Ca3PdZn8 (C2/m)

The starting structure is a guess, made by putting other elements into another crystal's structure, and relaxing or resizing it with learned potentials.

We optimised the atoms and lattice with plane-wave r2SCAN in our DFT code, keeping the symmetry. We then ran the hybrid HSE06 (our DFT code) on the result. For comparison we relaxed it with PBEsol (our DFT code) and the machine-learned potential MACE-MPA-0.

Computing times, on virtual CPUs of a shared AMD EPYC server
Method | k-points | One run
r2SCAN (our DFT code) | 7×7×4 | 2 min on 1 CPU
r2SCAN (VASP) | 7×7×4 | not given
PBEsol (our DFT code) | 7×7×4 | 70 s on 1 CPU
r2SCAN+D3(BJ)-ATM (our DFT code) | 7×7×4 | 59 s on 1 CPU
HSE06 (our DFT code) | 7×7×4 | 68 s on 8 CPUs
MACE-MPA-0 | n/a | under 1 s on 1 CPU
One run is the wall time to compute the 12-atom cell from scratch, at fixed geometry with those k-points, plus any analysis of its bands, orbitals and charges, which differs between methods.

To within 0.02 Å, the relaxed crystal has the higher symmetry R-3m. In a test of crystals so near a higher symmetry, about one in twenty had stopped over 1 meV per atom short of its minimum. HSE06 tends to make a metal's bands too wide and its moments too large, so a GGA is often nearer to measurement. The density of states is a broadened average over interpolated bands, and can be 20% or more from the value at the Fermi level itself.

The crystal is monoclinic (C2/m). Its primitive cell in fractional coordinates:
a, b, c = 5.389, 5.389, 9.186 Å; α, β, γ = 107°, 107°, 59.98°
Ca 0 0 0
Ca 0.8559 0.8559 0.5677
Ca 0.1441 0.1441 0.4323
Zn 0.6674 0.6674 0.002
Zn 0.3326 0.3326 0.998
Zn 0.9167 0.419 0.7551
Zn 0.0833 0.581 0.2449
Zn 0.4193 0.4193 0.7551
Zn 0.5807 0.5807 0.2449
Zn 0.419 0.9167 0.7551
Zn 0.581 0.0833 0.2449
Pd 0.5 0.5 0.5

At 0 K, PBEsol finds no imaginary vibration at the zone centre.

Property | r2SCAN | HSE06 | PBEsol | MACE-MPA-0
Formation energy (eV/atom) | −0.368 | n/a | −0.349 | −0.352
Volume per atom (Å³) | 18.12 | n/a | 17.73 | 18.78
Bulk modulus (GPa) | n/a | n/a | 70 | 54
Density of states within 0.4 eV of E_F (states/eV per atom) | 0.40 | 0.35 | 0.42 | n/a
Highest phonon at Γ (cm⁻¹) | n/a | n/a | 224 | 171

It has no band gap in r2SCAN. It has none in HSE06 either.